Relaxed surfaces of Pd2SiGe (P21/m)

Miller indices refer to the conventional cell with roughly a = 5.7 Å, b = 3.4 Å, c = 6.2 Å, beta = 90.3°. A slab's termination, or an adsorbate's site, needn't be the most stable one. Unless it was free, the lattice is the bulk crystal's, which may come from another functional.

A (011) slab (6 Ge, 12 Pd and 6 Si atoms), relaxed in RPBE:
24
Lattice="5.7844 0 0 0.0037 7.2641 0 0 0 22.4533" pbc="T T F"
Ge 3.902 0.679 7.111
Si 4.774 4.308 7.55
Pd 2.894 5.716 8.125
Pd 5.743 2.16 8.196
Pd 5.73 6.438 8.343
Pd 2.969 2.888 8.404
Ge 1.863 0.687 9.016
Si 1.093 4.315 9.039
Si 4.694 2.766 10.308
Ge 3.979 6.46 10.289
Pd 2.856 4.211 11.031
Pd 0.012 0.733 11.196
Pd 5.776 4.822 11.258
Pd 2.933 1.345 11.423
Si 1.094 2.79 12.146
Ge 1.813 6.36 12.165
Si 4.696 1.241 13.415
Ge 3.925 4.869 13.437
Pd 2.82 2.667 14.049
Pd 0.062 6.381 14.11
Pd 0.046 3.396 14.257
Pd 2.898 7.104 14.328
Si 1.014 1.248 14.904
Ge 1.886 4.877 15.342

A (011) slab with H added as an adsorbate (12 Ge, 1 H, 24 Pd and 12 Si atoms), relaxed in RPBE with the first 24 atoms held:
49
Lattice="-5.7807 7.2641 0 -5.7882 -7.2641 0 0 0 22.4533" pbc="T T F"
Ge -7.667 0.679 5.861
Ge -1.882 0.679 5.861
Si -6.798 -2.956 6.3
Si -6.795 4.308 6.3
Pd -5.83 -5.104 6.946
Pd -8.679 -1.548 6.875
Pd -2.894 -1.548 6.875
Pd -5.826 2.16 6.946
Pd -5.842 -0.826 7.093
Pd -5.839 6.438 7.093
Pd -8.6 2.888 7.154
Pd -2.816 2.888 7.154
Si -4.696 -2.949 7.789
Ge -9.705 0.687 7.766
Ge -3.921 0.687 7.766
Si -4.692 4.315 7.789
Ge -7.594 -0.804 9.039
Ge -1.81 -0.804 9.039
Si -6.879 -4.498 9.058
Si -6.875 2.766 9.058
Pd -8.717 -3.053 9.781
Pd -2.933 -3.053 9.781
Pd -5.776 -6.531 9.946
Pd -5.772 0.733 9.946
Pd -5.799 -2.453 10.014
Pd -5.797 4.808 10.023
Pd -8.625 1.341 10.144
Pd -2.853 1.335 10.176
Si -4.674 -4.478 10.895
Ge -9.768 -0.898 10.922
Ge -3.974 -0.908 10.916
Si -4.679 2.783 10.9
Ge -7.664 -2.419 12.172
Si -6.916 1.216 12.18
Si -1.048 1.2 12.211
Ge -7.651 4.813 12.181
Pd -5.741 -0.9 12.824
Pd -8.793 2.632 12.842
Pd -2.947 2.628 12.812
Pd -5.733 6.331 12.838
Pd -5.756 -3.902 12.968
Pd -5.738 3.351 13.015
Pd -8.7 -0.201 13.104
Pd -2.88 -0.2 13.083
Si -4.76 1.21 13.625
Si -10.578 1.19 13.825
Ge -3.906 -2.433 14.064
Ge -3.9 4.857 14.082
H -5.181 -6.004 15.285

A (011) slab with H added as an adsorbate (12 Ge, 1 H, 24 Pd and 12 Si atoms), relaxed in RPBE with the first 24 atoms held:
49
Lattice="-5.7807 7.2641 0 -5.7882 -7.2641 0 0 0 22.4533" pbc="T T F"
Ge -7.667 0.679 5.861
Ge -1.882 0.679 5.861
Si -6.798 -2.956 6.3
Si -6.795 4.308 6.3
Pd -5.83 -5.104 6.946
Pd -8.679 -1.548 6.875
Pd -2.894 -1.548 6.875
Pd -5.826 2.16 6.946
Pd -5.842 -0.826 7.093
Pd -5.839 6.438 7.093
Pd -8.6 2.888 7.154
Pd -2.816 2.888 7.154
Si -4.696 -2.949 7.789
Ge -9.705 0.687 7.766
Ge -3.921 0.687 7.766
Si -4.692 4.315 7.789
Ge -7.594 -0.804 9.039
Ge -1.81 -0.804 9.039
Si -6.879 -4.498 9.058
Si -6.875 2.766 9.058
Pd -8.717 -3.053 9.781
Pd -2.933 -3.053 9.781
Pd -5.776 -6.531 9.946
Pd -5.772 0.733 9.946
Pd -5.802 -2.437 10.01
Pd -5.78 4.826 9.992
Pd -8.627 1.338 10.19
Pd -2.852 1.35 10.171
Si -4.701 -4.487 10.88
Ge -9.76 -0.901 10.93
Ge -3.975 -0.878 10.87
Si -4.689 2.798 10.908
Ge -7.636 -2.39 12.183
Si -6.857 1.243 12.181
Si -1.07 1.247 12.162
Ge -7.604 4.864 12.162
Pd -8.741 2.671 12.807
Pd -2.947 2.667 12.8
Pd -5.706 -0.866 12.892
Pd -5.719 6.389 12.879
Pd -5.746 -3.893 13.019
Pd -2.89 -0.158 13.049
Pd -5.726 3.403 13.036
Pd -8.662 -0.153 13.091
Si -10.54 1.24 13.676
Si -4.754 1.262 13.669
Ge -3.907 -2.4 13.944
Ge -9.66 -2.382 14.103
H -3.474 -2.383 15.447

A (011) slab with CO added as an adsorbate (1 C, 12 Ge, 1 O, 24 Pd and 12 Si atoms), relaxed in RPBE with the first 24 atoms held:
50
Lattice="-5.7807 7.2641 0 -5.7882 -7.2641 0 0 0 22.4533" pbc="T T F"
Ge -7.667 0.679 5.861
Ge -1.882 0.679 5.861
Si -6.798 -2.956 6.3
Si -6.795 4.308 6.3
Pd -5.83 -5.104 6.946
Pd -8.679 -1.548 6.875
Pd -2.894 -1.548 6.875
Pd -5.826 2.16 6.946
Pd -5.842 -0.826 7.093
Pd -5.839 6.438 7.093
Pd -8.6 2.888 7.154
Pd -2.816 2.888 7.154
Si -4.696 -2.949 7.789
Ge -9.705 0.687 7.766
Ge -3.921 0.687 7.766
Si -4.692 4.315 7.789
Ge -7.594 -0.804 9.039
Ge -1.81 -0.804 9.039
Si -6.879 -4.498 9.058
Si -6.875 2.766 9.058
Pd -8.717 -3.053 9.781
Pd -2.933 -3.053 9.781
Pd -5.776 -6.531 9.946
Pd -5.772 0.733 9.946
Pd -5.796 -2.452 10.028
Pd -5.797 4.821 10.007
Pd -8.648 1.336 10.168
Pd -2.843 1.346 10.156
Si -4.686 -4.477 10.902
Ge -9.759 -0.909 10.913
Ge -3.971 -0.893 10.92
Si -4.68 2.797 10.892
Ge -7.67 -2.442 12.19
Si -6.855 1.211 12.206
Si -1.119 1.212 12.156
Ge -7.67 4.829 12.195
Pd -5.749 -0.924 12.838
Pd -8.754 2.623 12.819
Pd -2.977 2.638 12.845
Pd -5.739 6.353 12.827
Pd -5.753 -3.914 13.014
Pd -5.751 3.365 12.996
Pd -8.676 -0.198 13.083
Pd -2.885 -0.211 13.11
Si -10.562 1.203 13.639
Si -4.756 1.187 13.727
Ge -3.927 -2.403 14.101
Ge -3.916 4.836 14.09
C -5.282 1.245 15.506
O -5.542 1.272 16.637

A (011) slab with CO added as an adsorbate (1 C, 12 Ge, 1 O, 24 Pd and 12 Si atoms), relaxed in RPBE with the first 24 atoms held:
50
Lattice="-5.7807 7.2641 0 -5.7882 -7.2641 0 0 0 22.4533" pbc="T T F"
Ge -7.667 0.679 5.861
Ge -1.882 0.679 5.861
Si -6.798 -2.956 6.3
Si -6.795 4.308 6.3
Pd -5.83 -5.104 6.946
Pd -8.679 -1.548 6.875
Pd -2.894 -1.548 6.875
Pd -5.826 2.16 6.946
Pd -5.842 -0.826 7.093
Pd -5.839 6.438 7.093
Pd -8.6 2.888 7.154
Pd -2.816 2.888 7.154
Si -4.696 -2.949 7.789
Ge -9.705 0.687 7.766
Ge -3.921 0.687 7.766
Si -4.692 4.315 7.789
Ge -7.594 -0.804 9.039
Ge -1.81 -0.804 9.039
Si -6.879 -4.498 9.058
Si -6.875 2.766 9.058
Pd -8.717 -3.053 9.781
Pd -2.933 -3.053 9.781
Pd -5.776 -6.531 9.946
Pd -5.772 0.733 9.946
Pd -5.801 -2.441 9.985
Pd -5.776 4.838 10.017
Pd -8.643 1.341 10.139
Pd -2.858 1.336 10.162
Si -4.725 -4.481 10.868
Ge -3.982 -0.908 10.893
Si -4.699 2.798 10.859
Ge -9.734 -0.875 11.046
Si -6.945 1.2 12.129
Si -1.137 1.238 12.137
Ge -7.72 -2.388 12.198
Ge -1.92 -2.39 12.196
Pd -8.813 2.637 12.728
Pd -5.756 -0.9 12.773
Pd -3.022 2.662 12.775
Pd -5.835 3.359 12.942
Pd -5.752 6.371 12.888
Pd -5.794 -3.848 12.979
Pd -2.926 -0.159 13.066
Pd -8.69 -0.177 13.45
Si -4.891 -5.985 13.635
Si -4.831 1.225 13.621
Ge -3.959 -2.404 14.084
Ge -4.051 4.742 14.119
C -8.125 0 15.355
O -7.822 0.117 16.458
